Relaxed surfaces of K2CuC4O8N6H14 (P21/c)

Miller indices refer to the conventional cell with roughly a = 3.8 Å, b = 13.3 Å, c = 14.2 Å, beta = 101.6°. A slab's termination, or an adsorbate's site, needn't be the most stable one. Unless it was free, the lattice is the bulk crystal's, which may come from another functional.

A (011) slab (16 C, 4 Cu, 56 H, 8 K, 24 N and 32 O atoms, net moment 4 μB), relaxed in r2SCAN:
140
Lattice="3.8446 0 0 -0.7718 19.0318 0 0 0 34.2063" pbc="T T F"
H 0.186 4.398 6.993
O 0.746 4.375 7.771
H 1.106 0.476 8.269
H 0.433 5.128 8.34
H 1.111 7.629 8.525
K -0.212 11.676 8.552
O 1.777 9.879 8.742
O 1.36 0.877 9.105
H 1.75 14.356 9.196
O 1.845 15.986 9.181
O 1.692 13.365 9.32
N 0.838 7.955 9.437
H 1.722 0.128 9.636
O -0.19 5.955 9.612
K 2.452 3.496 9.743
C 1.194 9.274 9.688
H 2.612 18.067 10.004
C 0.094 7.05 10.18
C 1.478 16.556 10.233
H 1.917 13.219 10.263
N 1.824 17.799 10.588
H 0.029 1.085 10.731
H 0.326 14.963 10.699
N 0.872 9.811 10.853
H 1.271 10.741 10.924
N 0.64 15.841 11.082
N -0.263 7.369 11.413
O 0.617 3.202 11.641
N 3.493 1.127 11.671
H 2.93 6.667 11.758
O 2.334 12.892 11.96
C 0 2.259 12.235
H 2.847 12.135 12.301
H 2.836 13.697 12.255
H 1.158 4.62 12.369
H 0.911 6.154 12.444
Cu -0.098 9.073 12.369
C 0.315 16.025 12.419
Cu 1.708 18.648 12.36
O 1.503 5.454 12.779
H 0.734 11.479 12.99
O -0.319 15.072 12.972
N 0.688 17.134 13.026
N 0.051 10.795 13.306
N 3.512 2.49 13.562
H -0.039 3.385 13.925
H 2.444 7.387 13.85
N 2.774 8.345 13.884
H 0.363 17.121 13.986
N 2.376 0.514 14.103
C 2.781 1.724 14.457
H 1.764 5.09 14.497
C -0.346 11.129 14.527
H 1.728 0.168 14.807
K 1.708 14.237 14.786
C 2.419 8.898 15.023
O -0.104 12.241 15.085
N 2.744 10.232 15.26
H 2.726 18.464 15.325
O 1.909 4.898 15.446
H 2.171 3.952 15.493
O 2.566 2.259 15.585
O 1.803 8.309 15.961
O -0.583 18.128 16.068
H 2.454 10.573 16.164
H -0.363 16.361 16.279
O -0.216 15.401 16.41
K 0.011 6.45 16.672
H 0.098 12.135 16.828
H 2.767 18.42 16.877
H 1.077 9.004 17.33
H -0.098 15.288 17.379
K 0.761 1.941 17.534
O 0.216 12.022 17.796
H 0.363 11.063 17.928
H 1.391 16.85 18.043
O 0.583 9.295 18.138
O 2.813 0.083 18.246
O 2.05 6.132 18.622
H 2.445 4.44 18.713
O 2.707 3.494 18.76
H 1.118 8.959 18.881
N 1.101 17.192 18.946
O 0.104 15.182 19.121
C 1.425 18.526 19.184
H 2.888 8.224 19.4
K 2.137 13.187 19.42
H 2.852 3.302 19.71
C 1.835 6.668 19.75
C 0.346 16.294 19.68
N 2.241 7.878 20.104
H -0.363 10.302 20.221
N 1.842 0.047 20.323
H 0.811 5.007 20.281
H 2.173 1.004 20.356
N 1.104 5.901 20.644
N -0.051 16.629 20.9
N 3.157 10.29 21.181
O 0.319 12.351 21.235
H 3.111 15.945 21.216
O 3.113 2.938 21.428
H 3.705 2.238 21.762
H 3.459 3.772 21.837
Cu 2.136 8.775 21.846
C -0.315 11.398 21.787
Cu 0.098 18.351 21.838
H 0.998 15.289 21.905
C 0.771 6.133 21.971
H 1.009 13.727 21.951
O 1.51 14.532 22.246
H 1.686 1.725 22.448
N 1.124 7.264 22.535
O 0.155 5.19 22.566
N 1.035 1.022 22.793
N 3.205 11.583 23.124
H 2.573 16.683 23.283
N 2.973 17.612 23.353
H 0.742 7.307 23.475
H -0.326 12.46 23.508
N 2.02 9.624 23.618
H 1.927 14.205 23.944
C 0.678 1.341 24.026
C 2.367 10.868 23.973
H 1.233 9.357 24.202
K 2.164 4.896 24.464
C 2.65 18.15 24.519
O 0.962 2.437 24.594
H 2.894 8.264 24.57
N 3.778 0.437 24.769
O 2.152 14.059 24.886
O 2 11.437 25.025
H 2.095 13.067 25.01
O 3.257 7.514 25.101
O 2.067 17.544 25.464
H 3.505 0.762 25.681
K 0.212 15.747 25.655
H 0.339 3.263 25.866
H 3.51 7.916 25.937
O 0.026 4.017 26.435
H 0.586 3.994 27.214

A (10-2) slab (24 C, 6 Cu, 84 H, 12 K, 36 N and 48 O atoms, net moment 6 μB), relaxed in r2SCAN with the first 94 atoms held:
210
Lattice="13.1899 0 0 0 14.4758 0 0 0 28.5725" pbc="T T F"
N 7.127 6.047 12.091
N 9.427 6.437 12.076
N 12.657 13.285 12.091
N 10.358 13.675 12.076
K 7.827 2.545 12.153
K 11.958 9.783 12.153
C 1.72 2.688 12.342
H 13.02 2.961 12.35
C 4.875 9.926 12.342
H 6.764 10.199 12.35
H 3.707 2.29 12.427
H 2.888 9.528 12.427
H 10.302 6.174 12.502
H 9.483 13.412 12.502
H 6.425 5.503 12.579
C 8.315 5.776 12.587
H 0.17 12.74 12.579
C 11.47 13.014 12.587
N 0.532 2.417 12.838
K 1.232 5.919 12.776
N 6.063 9.655 12.838
K 5.363 13.157 12.776
N 2.832 2.027 12.853
N 3.763 9.264 12.853
H 11.042 2.256 13.212
H 8.743 9.494 13.212
O 8.552 4.933 13.505
O 11.233 12.171 13.505
O 4.229 5.138 13.692
O 2.366 12.376 13.692
C 2.958 1.143 13.911
H 5.285 3.706 13.942
C 3.636 8.381 13.911
H 1.31 10.943 13.942
H 4.544 6.018 13.97
H 2.051 13.256 13.97
N 11.318 1.76 14.056
H 5.246 2.152 14.11
O 5.856 2.922 14.076
N 8.466 8.998 14.056
H 1.349 9.39 14.11
O 0.739 10.16 14.076
O 4.146 0.814 14.212
O 2.449 8.052 14.212
Cu 0 1.226 14.286
H 10.027 4.72 14.314
H 3.432 4.97 14.258
Cu 6.595 8.464 14.286
H 9.758 11.958 14.314
H 3.163 12.208 14.258
O 9.044 1.638 14.361
O 10.741 8.876 14.361
H 7.944 0.3 14.462
N 1.871 0.692 14.516
O 12.451 6.768 14.497
H 11.841 7.538 14.462
N 4.723 7.93 14.516
O 7.334 14.005 14.497
H 11.139 3.672 14.603
H 11.88 5.984 14.63
H 8.646 10.91 14.603
H 7.905 13.222 14.63
C 10.231 1.309 14.662
C 9.553 8.547 14.662
O 10.824 4.552 14.881
O 8.961 11.79 14.881
O 1.957 4.756 15.068
O 4.638 11.994 15.068
H 2.148 0.196 15.361
H 4.447 7.434 15.361
N 12.657 0.035 15.735
N 10.358 0.426 15.719
N 7.127 7.273 15.735
N 9.427 7.663 15.719
K 7.827 3.771 15.797
K 11.958 11.009 15.797
C 1.72 3.914 15.985
H 13.02 4.187 15.994
C 4.875 11.152 15.985
H 6.764 11.425 15.994
H 9.483 0.162 16.146
H 3.707 3.516 16.071
H 10.302 7.4 16.146
H 2.888 10.754 16.071
H 6.425 6.729 16.223
C 8.315 7.002 16.231
H 0.17 13.967 16.223
C 11.47 14.24 16.231
K 1.232 7.145 16.42
K 5.363 14.383 16.42
N 2.832 3.253 16.497
N 0.532 3.643 16.482
N 3.763 10.49 16.497
N 6.063 10.881 16.482
O 1.796 2.517 7.902
O 4.799 9.755 7.902
C 1.604 1.609 8.734
C 4.99 8.847 8.734
H 3.6 1.302 8.808
H 12.901 1.779 8.766
H 2.995 8.54 8.808
H 6.884 9.016 8.766
K 1.481 4.808 9.102
K 5.114 12.046 9.102
N 2.747 0.934 9.199
N 0.43 1.227 9.217
N 3.848 8.172 9.199
N 6.165 8.465 9.217
H 10.997 0.899 9.489
H 8.788 8.136 9.489
O 4.127 4.006 9.923
O 2.468 11.244 9.923
H 4.525 4.871 10.124
H 2.07 12.109 10.124
C 2.914 0.018 10.218
C 3.681 7.255 10.218
H 10.232 3.464 10.317
H 9.553 10.702 10.317
N 11.28 0.506 10.381
H 5.14 2.658 10.449
N 8.505 7.744 10.381
H 1.455 9.895 10.449
O 2.483 6.921 10.487
O 4.112 14.159 10.487
Cu 13.167 0.025 10.648
H 3.443 3.86 10.616
Cu 6.618 7.263 10.648
H 3.152 11.098 10.616
O 9.009 0.389 10.721
H 5.124 1.11 10.667
O 12.538 5.526 10.735
H 11.931 6.3 10.691
O 10.776 7.627 10.721
H 1.471 8.348 10.667
O 7.247 12.764 10.735
H 7.854 13.537 10.691
N 4.746 6.761 10.833
N 1.849 13.999 10.833
O 5.604 1.928 10.909
H 11.085 2.327 10.895
H 11.967 4.756 10.885
O 0.991 9.166 10.909
H 8.7 9.565 10.895
H 7.818 11.994 10.885
C 10.191 0.064 11.006
C 9.594 7.302 11.006
O 10.781 3.248 11.077
O 9.004 10.485 11.077
O 1.952 3.546 11.44
O 4.643 10.784 11.44
H 4.443 6.223 11.64
H 2.152 13.46 11.64
H 11.038 3.467 16.932
H 8.747 10.705 16.932
O 8.547 6.144 17.133
O 11.238 13.382 17.133
O 4.186 6.442 17.495
O 2.409 13.68 17.495
C 2.999 2.388 17.567
C 3.596 9.626 17.567
H 2.105 0.125 17.678
O 7.586 0.524 17.663
N 11.341 2.929 17.74
H 5.372 4.934 17.687
H 4.49 7.363 17.678
O 12.199 7.762 17.663
N 8.444 10.167 17.74
H 1.223 12.172 17.687
O 5.943 4.163 17.837
O 0.652 11.401 17.837
H 8.066 1.342 17.906
O 4.181 2.063 17.852
Cu 0.023 2.427 17.925
H 5.336 3.39 17.881
H 11.719 8.58 17.906
O 2.414 9.301 17.852
Cu 6.572 9.665 17.925
H 1.259 10.628 17.881
H 10.038 5.83 17.957
H 9.747 13.068 17.957
O 9.078 2.769 18.085
H 11.735 7.032 18.124
O 10.707 10.007 18.085
H 8.05 14.27 18.124
N 1.91 1.946 18.192
N 4.685 9.184 18.192
H 3.637 6.226 18.256
H 2.958 13.464 18.256
C 10.276 2.435 18.355
H 11.119 4.819 18.449
C 9.509 9.672 18.355
H 8.665 12.057 18.449
O 10.722 5.684 18.65
O 9.063 12.921 18.65
H 2.193 1.554 19.083
H 4.402 8.791 19.083
N 12.76 1.225 19.356
N 10.443 1.518 19.373
N 7.025 8.463 19.356
N 9.342 8.756 19.373
K 8.075 4.882 19.47
K 11.709 12.12 19.47
H 0.289 0.673 19.806
C 11.585 0.843 19.838
H 9.59 1.15 19.764
H 6.306 7.911 19.806
C 8.199 8.081 19.838
H 10.195 8.387 19.764
O 8.39 7.173 20.671
O 11.394 14.411 20.671

A (122) slab (32 C, 8 Cu, 112 H, 16 K, 48 N and 64 O atoms, net moment 8 μB), relaxed in r2SCAN with the first 128 atoms held:
280
Lattice="15.2675 0 0 5.4201 16.5735 0 0 0 29.0645" pbc="T T F"
O 16.626 7.743 11.786
H 16.862 10.089 11.834
H 17.256 12.393 11.92
O 8.319 4.288 12.019
H 13.322 5.366 11.996
H 19.147 14.725 12.016
N 8.004 6.516 12.084
O 18.188 12.683 12.097
H 10.505 14.344 12.073
N 19.709 15.57 12.086
C 8.258 7.874 12.175
O 10.081 11.454 12.245
C 8.827 5.416 12.3
O 4.183 5.828 12.282
H 9.498 9.29 12.508
O 11.499 16.442 12.487
K 8.039 1.693 12.581
C 15.138 1.784 12.581
H 11.13 2.274 12.667
O 15.235 3.046 12.664
K 16.769 5.231 12.706
N 9.414 8.289 12.668
H 5.29 13.098 12.735
N 10.046 5.609 12.754
H 10.507 4.715 12.876
H 18.186 12.948 13.036
N 0.703 0.919 13.118
H 4.602 6.165 13.104
Cu 11.006 7.257 13.157
H 17.41 8.349 13.211
N 6.042 13.595 13.197
Cu 6.083 15.544 13.157
H 3.827 1.566 13.279
H 11.505 9.799 13.439
H 1.455 1.417 13.58
N 12.599 6.226 13.647
N 11.966 8.905 13.561
K 5.244 9.283 13.609
H 10.882 12.24 13.648
O 6.777 11.469 13.651
C 6.875 12.73 13.734
K 13.974 12.822 13.734
H 12.514 5.225 13.807
O 15.934 14.646 13.828
O 17.83 8.687 14.033
C 13.186 9.099 14.015
O 11.932 3.06 14.07
C 13.755 6.641 14.14
H 11.508 0.17 14.242
O 3.825 1.831 14.218
N 14.008 7.998 14.231
N 7.723 15.518 14.229
H 8.691 9.149 14.319
H 17.274 9.438 14.323
O 13.693 10.227 14.296
H 14.817 15.874 14.335
H 8.286 16.363 14.299
H 4.756 2.121 14.395
O 11.314 12.668 14.415
N 7.974 13.203 14.445
C 17.051 14.736 14.423
H 5.151 4.426 14.481
O 14.69 5.88 14.536
O 5.387 6.771 14.529
H 7.699 10.332 14.508
H 12.377 2.319 14.557
H 14.925 8.225 14.584
C 8.446 14.489 14.642
N 17.523 16.022 14.62
O 14.182 16.556 14.649
H 2.802 3.213 14.741
H 11.386 3.502 14.746
H 15.32 10.53 14.669
H 10.679 13.351 14.729
O 6.383 2.425 14.768
N 6.068 4.653 14.833
O 16.252 10.82 14.847
H 8.568 12.481 14.822
H 17.211 12.862 14.765
N 17.773 13.707 14.836
C 6.322 6.01 14.924
C 6.891 3.552 15.05
O 2.246 3.964 15.031
O 8.145 9.591 14.995
O 9.563 14.578 15.236
H 7.562 7.427 15.258
K 11.522 16.403 15.331
C 18.621 16.494 15.33
H 9.194 0.411 15.416
O 13.299 1.183 15.414
N 7.477 6.425 15.418
K 14.833 3.368 15.456
N 8.11 3.746 15.503
H 18.622 11.235 15.484
H 8.571 2.852 15.625
H 16.25 11.085 15.785
H 2.666 4.302 15.854
Cu 9.07 5.394 15.907
N 4.106 11.732 15.947
Cu 19.414 13.681 15.907
N 19.454 15.629 15.867
H 15.474 6.486 15.96
H 7.31 16.277 16.029
H 9.569 7.936 16.189
N 10.03 7.042 16.311
H 20.206 16.127 16.33
N 10.663 4.362 16.396
K 3.307 7.42 16.358
O 4.841 9.605 16.4
H 8.946 10.377 16.398
C 4.939 10.867 16.484
K 12.038 10.959 16.483
H 10.578 3.361 16.556
O 13.998 12.783 16.578
O 9.995 1.197 16.82
O 15.894 6.824 16.783
C 11.249 7.236 16.764
C 11.819 4.777 16.89
N 12.072 6.135 16.981
O 11.757 8.363 17.046
N 5.787 13.655 16.978
H 6.349 14.5 17.049
H 14.992 14.88 16.992
O 7.309 16.541 16.967
H 2.82 0.258 17.145
H 6.755 7.285 17.068
H 3.215 2.563 17.23
O 3.45 4.908 17.278
H 7.688 5.496 7.806
O 14.448 1.791 8.285
O 16.338 7.055 8.497
H 15.432 3.893 8.732
O 7.738 5.531 8.766
C 15.547 1.873 8.882
H 16.408 6.184 8.938
H 15.569 7.473 8.903
H 8.664 5.868 8.961
H 0.525 0 9.085
H 13.318 2.649 9.108
N 16.014 3.174 9.128
H 8.968 8.177 9.082
O 9.2 10.511 9.179
N 1.017 0.858 9.298
O 10.199 6.159 9.344
H 6.572 6.884 9.305
N 9.904 8.389 9.387
C 10.147 9.758 9.472
C 10.727 7.292 9.577
O 12.7 3.131 9.722
O 5.957 7.547 9.666
H 11.438 11.145 9.69
C 1.837 3.636 9.834
O 1.964 4.898 9.92
N 11.357 10.155 9.895
K 10.225 3.675 9.989
H 12.439 6.582 10.046
K 3.343 7.112 10.025
N 11.965 7.475 9.986
H 13.204 3.871 10.102
H 5.94 4.083 10.171
H 4.097 10.535 10.24
H 7.096 14.976 10.211
Cu 2.581 0.829 10.415
N 2.663 2.765 10.385
H 6.44 7.962 10.413
Cu 12.935 9.111 10.382
N 7.911 15.456 10.572
H 13.456 11.653 10.652
H 3.422 3.261 10.837
N 13.915 10.76 10.779
K 7.249 11.139 10.832
H 12.824 14.371 10.797
H 14.488 7.08 10.935
N 14.545 8.093 10.864
O 5.891 3.886 11.113
O 4.421 10.626 11.141
O 8.607 13.33 11.107
C 8.746 14.585 11.078
K 16.02 14.699 11.147
C 15.136 10.96 11.222
O 17.817 16.505 11.194
O 13.946 4.996 11.347
N 4.267 0.8 11.428
H 13.497 2.016 11.382
H 6.803 4.11 11.448
C 15.69 8.496 11.366
N 15.958 9.866 11.444
H 4.824 1.648 11.492
H 10.586 11.021 11.529
H 3.909 11.386 11.508
O 15.64 12.103 11.483
H 11.35 1.155 11.608
O 13.261 14.69 11.592
C 13.558 0.024 11.709
H 7.086 6.296 11.728
N 9.931 15.063 11.66
H 14.353 4.22 11.814
O 7.319 8.632 11.784
H 9.585 12.2 11.806
N 14.035 1.313 11.879
H 4.786 5.148 11.926
C 10.387 16.347 11.862
O 10.662 1.786 11.956
H 12.598 15.334 11.975
H 15.29 7.503 17.138
O 9.415 10.866 17.108
H 12.898 13.891 17.089
N 6.041 11.338 17.185
C 15.109 12.878 17.202
H 10.491 0.451 17.258
O 12.757 4.019 17.28
H 12.99 6.356 17.336
H 5.724 8.431 17.251
C 6.518 12.627 17.355
N 15.565 14.162 17.404
H 9.49 1.63 17.536
H 8.727 11.496 17.456
O 12.235 14.535 17.473
O 4.436 0.548 17.582
H 0.9 1.265 17.556
N 4.118 2.785 17.62
H 13.273 8.541 17.616
H 15.253 11.003 17.572
N 15.809 11.851 17.636
C 4.386 4.155 17.699
O 6.13 7.655 17.717
H 6.579 10.635 17.682
C 4.941 1.691 17.843
O 15.656 2.025 17.924
O 7.679 12.719 17.871
K 9.476 14.525 17.917
O 14.185 8.765 17.952
C 16.75 14.64 17.986
O 16.889 15.894 17.957
H 5.588 5.571 18.13
K 12.828 1.513 18.233
N 5.531 4.558 18.201
H 16.654 9.39 18.227
N 6.161 1.891 18.286
H 12.673 14.854 18.268
H 6.621 0.998 18.412
N 17.586 13.768 18.492
Cu 17.495 11.823 18.649
Cu 7.141 3.54 18.683
H 13.637 4.689 18.652
N 17.413 9.886 18.68
H 0.712 2.116 18.824
H 14.136 8.569 18.894
H 18.4 14.249 18.853
K 16.733 5.539 19.04
H 7.637 6.069 19.019
H 6.873 8.78 18.962
N 8.112 5.176 19.079
O 2.845 7.753 19.144
K 9.851 8.976 19.076
N 8.719 2.496 19.17
C 2.971 9.015 19.231
O 7.376 9.52 19.343
H 8.638 1.506 19.375
O 14.12 5.104 19.398
C 9.35 5.359 19.487
C 9.93 2.893 19.592
N 10.172 4.262 19.677
O 9.878 6.492 19.72
H 13.504 5.767 19.759
N 19.059 11.793 19.767
O 10.876 2.14 19.885
N 4.062 9.478 19.936
H 11.108 4.474 19.983
H 6.758 10.003 19.956
H 4.284 12.651 19.979
H 3.668 6.467 20.126
H 11.412 6.783 20.104
H 4.507 5.178 20.162
C 4.529 10.779 20.182
O 12.338 7.12 20.299
H 4.644 8.758 20.332
O 3.739 5.597 20.568
O 5.628 10.86 20.78
H 12.389 7.155 21.258

A (11-1) slab (24 C, 6 Cu, 84 H, 12 K, 36 N and 48 O atoms, net moment 6 μB), relaxed in r2SCAN:
210
Lattice="13.7416 0 0 0.2159 13.7371 0 0 0 28.1517" pbc="T T F"
H 9.447 4.418 7.955
O 10.434 8.628 8.153
H 9.211 10.655 8.309
H 11.219 7.183 8.495
C 9.292 8.676 8.705
N 8.675 9.917 8.737
H 1.177 3.121 8.826
H 12.489 6.195 8.78
H 2.263 1.126 8.886
O 9.754 4.372 8.864
H 10.49 5.03 8.898
O 3.473 12.708 8.904
O 11.561 6.392 8.996
H 9.224 6.812 9.148
O 7.196 11.552 9.215
O 0.39 5.321 9.333
N 8.668 7.65 9.251
C 7.469 10.322 9.31
N 1.641 0.521 9.407
C 2.388 13.042 9.413
H 8.349 12.74 9.458
O 11.296 11.92 9.616
H 9.868 12.989 9.57
N 0.616 3.053 9.669
O 9.007 13.411 9.77
C 13.773 4.238 9.867
K 12.274 9.269 9.947
N 6.707 9.423 9.907
H 12.06 12.464 9.876
H 3.65 3.858 10.007
H 2.16 11.136 10.037
N 1.668 12.015 10.054
H 8.262 5.254 10.24
Cu 0.129 1.251 10.335
Cu 7.082 7.579 10.34
H 5.881 9.882 10.272
H 10.986 11.489 10.447
K 9.15 2.201 10.478
H 2.259 3.4 10.488
K 5.498 13.173 10.458
O 3.12 3.769 10.807
N 12.711 4.304 10.756
H 12.3 5.224 10.818
N 7.542 5.729 10.778
C 0.543 12.051 10.845
K 2.318 6.617 10.894
N 13.606 13.184 10.956
N 12.352 2.044 11.26
H 4.59 2.548 11.404
C 11.969 3.301 11.371
N 5.475 7.398 11.443
O 0.205 10.953 11.403
O 5.381 2.007 11.537
H 8.947 12.107 11.548
C 7.014 4.898 11.647
H 4.875 8.204 11.576
O 10.512 10.299 11.62
H 6.117 2.647 11.687
H 12.878 13.066 11.657
H 11.751 1.454 11.825
H 9.461 6.39 11.754
H 1.427 9.786 11.77
O 7.427 3.717 11.883
O 10.935 3.688 11.997
O 2.135 9.135 11.992
H 2.948 9.681 12.048
O 4.345 10.793 12.052
H 10.486 5.306 12.191
H 11.7 7.267 12.243
O 12.521 7.799 12.247
N 8.637 11.401 12.207
C 5.137 6.455 12.3
C 9.425 10.259 12.277
H 4.036 11.691 12.325
N 5.905 5.299 12.382
O 10.19 6.235 12.376
H 13.243 7.18 12.497
H 2.57 1.864 12.592
H 5.16 10.635 12.563
O 3.597 13.351 12.552
H 1.691 3.956 12.698
O 7.087 12.934 12.73
H 8.21 0.306 12.817
C 7.487 11.739 12.891
H 9.763 0.43 13.009
O 8.934 0.95 12.994
O 0.783 6.135 12.967
O 4.111 6.494 13.049
H 9.695 8.49 12.952
N 9.025 9.247 13.016
C 2.348 0.051 13.136
H 5.615 4.632 13.084
N 1.949 1.307 13.167
O 11.479 13.266 13.244
N 0.986 3.897 13.426
C 0.387 5.073 13.537
K 12.453 10.204 13.583
N 6.875 10.838 13.643
H 12.246 13.704 13.659
H 2.178 11.896 13.755
N 1.809 12.832 13.816
H 8.658 6.733 13.942
H 11.14 12.651 13.947
K 5.374 0.873 14.099
Cu 0.432 2.145 14.076
K 9.231 3.418 14.053
Cu 7.411 9.014 14.076
H 3.681 5.376 14.204
H 6.163 11.295 14.209
N 13.012 5.196 14.336
H 12.643 6.131 14.397
H 2.575 4.323 14.493
N 7.947 7.189 14.508
K 2.369 7.823 14.569
C 0.692 12.954 14.614
N 13.619 0.394 14.726
O 3.342 4.761 14.908
N 12.656 2.984 14.984
C 12.257 4.24 15.016
H 4.842 3.861 15.143
N 5.796 8.78 15.136
O 10.711 11.533 15.103
H 9.207 13.395 15.068
O 5.671 3.34 15.157
H 5.126 9.537 15.2
O 0.296 11.892 15.185
H 6.395 3.984 15.335
C 7.334 6.289 15.26
O 7.735 5.093 15.422
H 12.915 0.334 15.453
H 12.035 2.426 15.559
O 11.224 4.676 15.599
H 9.661 7.393 15.589
H 1.578 10.848 15.655
H 10.786 6.337 15.827
O 4.631 11.793 15.776
N 8.917 12.729 15.77
N 6.184 6.627 15.944
C 5.396 7.768 15.875
O 2.3 10.228 15.905
H 3.121 10.76 15.909
C 9.684 11.573 15.851
H 4.336 12.721 15.96
O 10.476 7.235 16.099
H 11.873 8.347 16.103
O 3.67 0.602 16.154
O 12.686 8.893 16.159
O 7.179 0.574 16.269
H 2.854 2.837 16.327
H 13.394 8.241 16.381
H 5.36 11.637 16.397
H 8.489 1.643 16.465
H 1.943 4.961 16.495
O 4.309 7.729 16.531
C 7.808 13.13 16.504
O 9.225 2.284 16.615
H 5.875 5.92 16.604
H 9.946 9.823 16.575
H 10.016 1.742 16.747
O 0.875 7.074 16.748
N 9.346 10.629 16.708
C 2.636 0.99 16.781
N 2.253 2.247 16.892
N 1.215 4.844 17.195
O 11.485 0.522 17.345
C 0.537 5.976 17.307
K 12.503 11.41 17.257
H 2.521 12.803 17.334
N 7.279 12.299 17.374
N 2.11 13.724 17.396
H 12.347 0.891 17.664
K 5.455 2.089 17.673
K 9.323 4.854 17.694
H 3.835 6.538 17.704
Cu 0.735 3.039 17.817
Cu 7.74 10.449 17.812
H 8.94 8.145 17.88
H 6.559 12.774 17.912
H 10.956 0.432 18.144
N 13.153 6.013 18.098
H 12.661 6.892 18.115
N 8.114 8.605 18.245
K 2.547 8.758 18.205
C 0.832 0.052 18.285
H 2.761 5.563 18.275
O 5.814 4.617 18.382
N 0.248 1.238 18.483
O 3.525 6.107 18.536
H 4.953 5.038 18.581
N 12.965 3.77 18.745
C 12.434 4.986 18.738
H 6.472 5.287 18.694
C 7.352 7.706 18.842
O 0.69 12.707 18.819
O 7.625 6.476 18.937
N 6.153 10.378 18.901
H 5.597 11.215 19.004
O 11.349 5.319 19.247
O 3.261 11.636 19.156
H 13.428 1.17 19.326
H 12.342 3.164 19.265
H 4.331 12.998 19.254
O 5.067 13.655 19.288
N 6.146 8.11 19.415
C 5.529 9.351 19.447
H 2.333 11.832 19.371
H 3.602 10.845 19.657
H 5.61 7.373 19.843
O 4.387 9.399 19.999
H 5.375 13.61 20.197
